Relaxed surfaces of NaLuTe2 (R-3m)

Miller indices refer to the conventional cell with roughly a = 4.3 Å, c = 22.3 Å. A slab's termination, or an adsorbate's site, needn't be the most stable one. Unless it was free, the lattice is the bulk crystal's, which may come from another functional.

A (10-14) slab (5 Lu, 5 Na and 10 Te atoms), relaxed in r2SCAN+rVV10:
20
Lattice="4.3214 0 0 0 8.9488 0 0 0 27.8275" pbc="T T F"
Te 0 5.077 7.465
Na 2.161 2.708 7.674
Te 0 0.229 7.754
Lu 2.161 7.045 7.961
Na 0 4.756 10.679
Lu 0 0.329 10.797
Te 2.161 2.421 10.877
Te 2.161 7.127 10.855
Te 0 0.277 13.838
Lu 2.161 2.388 13.914
Na 2.161 6.862 13.914
Te 0 4.498 13.989
Te 2.161 2.355 16.95
Lu 0 4.446 17.03
Te 2.161 6.597 16.972
Na 0 0.019 17.149
Lu 2.161 6.679 19.866
Te 0 4.546 20.074
Na 2.161 2.067 20.154
Te 0 8.647 20.363

A (10-17) slab (12 Lu, 12 Na and 24 Te atoms), relaxed in r2SCAN+rVV10:
48
Lattice="8.6427 0 0 -2.1607 11.4645 0 0 0 29.7894" pbc="T T F"
Na 6.479 11.024 7.816
Te 0.025 9.045 8.328
Te 4.297 9.042 8.329
Lu 2.156 7.082 9.125
Lu 6.486 7.102 9.135
Te -0.001 5.046 9.167
Te 4.323 5.067 9.168
Na 2.196 2.974 10.088
Na 6.447 2.976 10.101
Te 0 0.644 10.694
Te 4.322 0.622 10.695
Lu 0.021 10.048 11.197
Lu 4.301 10.045 11.195
Te 2.159 7.981 11.876
Te 6.484 8.003 11.883
Na -0.008 5.655 12.375
Na 4.33 5.661 12.378
Te 2.159 3.468 13.202
Te 6.483 3.47 13.213
Lu 4.325 1.387 13.635
Lu -0.004 1.403 13.671
Te -0.006 10.813 14.142
Te 4.328 10.809 14.142
Na 6.485 8.549 14.897
Na 2.157 8.554 14.892
Te 0.006 6.29 15.648
Te 4.315 6.294 15.647
Lu 2.164 4.236 16.119
Lu 6.479 4.251 16.155
Te 0.001 2.17 16.588
Te 4.32 2.168 16.577
Na 0.008 11.448 17.414
Na 4.313 11.442 17.411
Te 2.159 9.1 17.906
Te 6.483 9.122 17.913
Lu -0.021 7.055 18.592
Lu 4.342 7.058 18.595
Te 2.161 4.995 19.095
Te 6.482 5.016 19.094
Na -0.035 2.664 19.701
Na 4.356 2.662 19.689
Te 2.162 0.593 20.623
Te 6.48 0.572 20.622
Lu 2.156 10.001 20.655
Lu 6.487 10.021 20.665
Te -0.025 8.058 21.462
Te 4.346 8.061 21.46
Na 2.164 6.079 21.973

A (0001) slab (4 Lu, 4 Na and 8 Te atoms), relaxed in r2SCAN+rVV10:
16
Lattice="4.3214 0 0 0 7.4848 0 0 0 30.0969" pbc="T T F"
Na 0 0.027 8.12
Te 0 2.555 9.61
Te 2.161 6.182 9.623
Lu 2.161 1.275 11.3
Lu 0 4.968 11.37
Te 0 0.004 13.027
Te 2.161 3.74 13.068
Na 2.161 6.269 15.033
Na 0 2.463 15.064
Te 0 4.992 17.029
Te 2.161 1.243 17.069
Lu 2.161 3.765 18.727
Lu 0 7.457 18.797
Te 0 2.55 20.474
Te 2.161 6.177 20.487
Na 2.161 1.22 21.977

A (1 0 -1 10) slab (7 Lu, 7 Na and 14 Te atoms), relaxed in r2SCAN+rVV10:
28
Lattice="4.3214 0 0 0 14.5189 0 0 0 28.395" pbc="T T F"
Te 0 2.589 7.665
Lu 2.161 0.823 8.732
Na 0 7.835 8.715
Te 0 13.296 9.14
Te 2.161 5.93 9.448
Lu 0 3.964 10.269
Na 2.161 11.519 10.459
Te 2.161 2.123 11.346
Te 0 9.253 11.399
Lu 2.161 7.221 12.211
Na 0 14.45 12.191
Te 0 5.318 13.05
Te 2.161 12.44 13.446
Na 2.161 3.215 14.197
Lu 0 10.475 14.197
Te 2.161 8.51 14.949
Te 0 1.113 15.345
Na 0 6.5 16.204
Lu 2.161 13.729 16.184
Te 2.161 4.308 17.049
Te 0 11.697 16.996
Na 2.161 9.431 17.936
Lu 0 2.467 18.126
Te 2.161 0.501 18.947
Te 0 7.654 19.255
Lu 2.161 5.608 19.663
Na 0 13.115 19.68
Te 0 3.841 20.73

A (10-14) slab (7 Lu, 7 Na and 14 Te atoms), relaxed in r2SCAN+rVV10 with the first 6 atoms held:
28
Lattice="4.3214 0 0 0 8.9488 0 0 0 34.0407" pbc="T T F"
Te 0 4.505 13.994
Te 2.161 2.357 16.94
Na 0 0 17.02
Lu 0 4.474 17.02
Te 2.161 6.592 17.101
Te 0 4.444 20.046
Te 0 5.07 7.484
Na 2.161 2.702 7.683
Te 0 0.218 7.759
Lu 2.161 7.036 7.984
Na 0 4.755 10.691
Lu 0 0.323 10.795
Te 2.161 2.416 10.88
Te 2.161 7.122 10.882
Te 0 0.279 13.83
Lu 2.161 2.394 13.918
Na 2.161 6.863 13.989
Na 2.161 2.086 20.052
Lu 2.161 6.555 20.123
Te 0 8.669 20.211
Te 2.161 1.827 23.159
Te 2.161 6.533 23.161
Lu 0 8.626 23.246
Na 0 4.194 23.35
Lu 2.161 1.913 26.056
Te 0 8.731 26.282
Na 2.161 6.247 26.358
Te 0 3.879 26.556
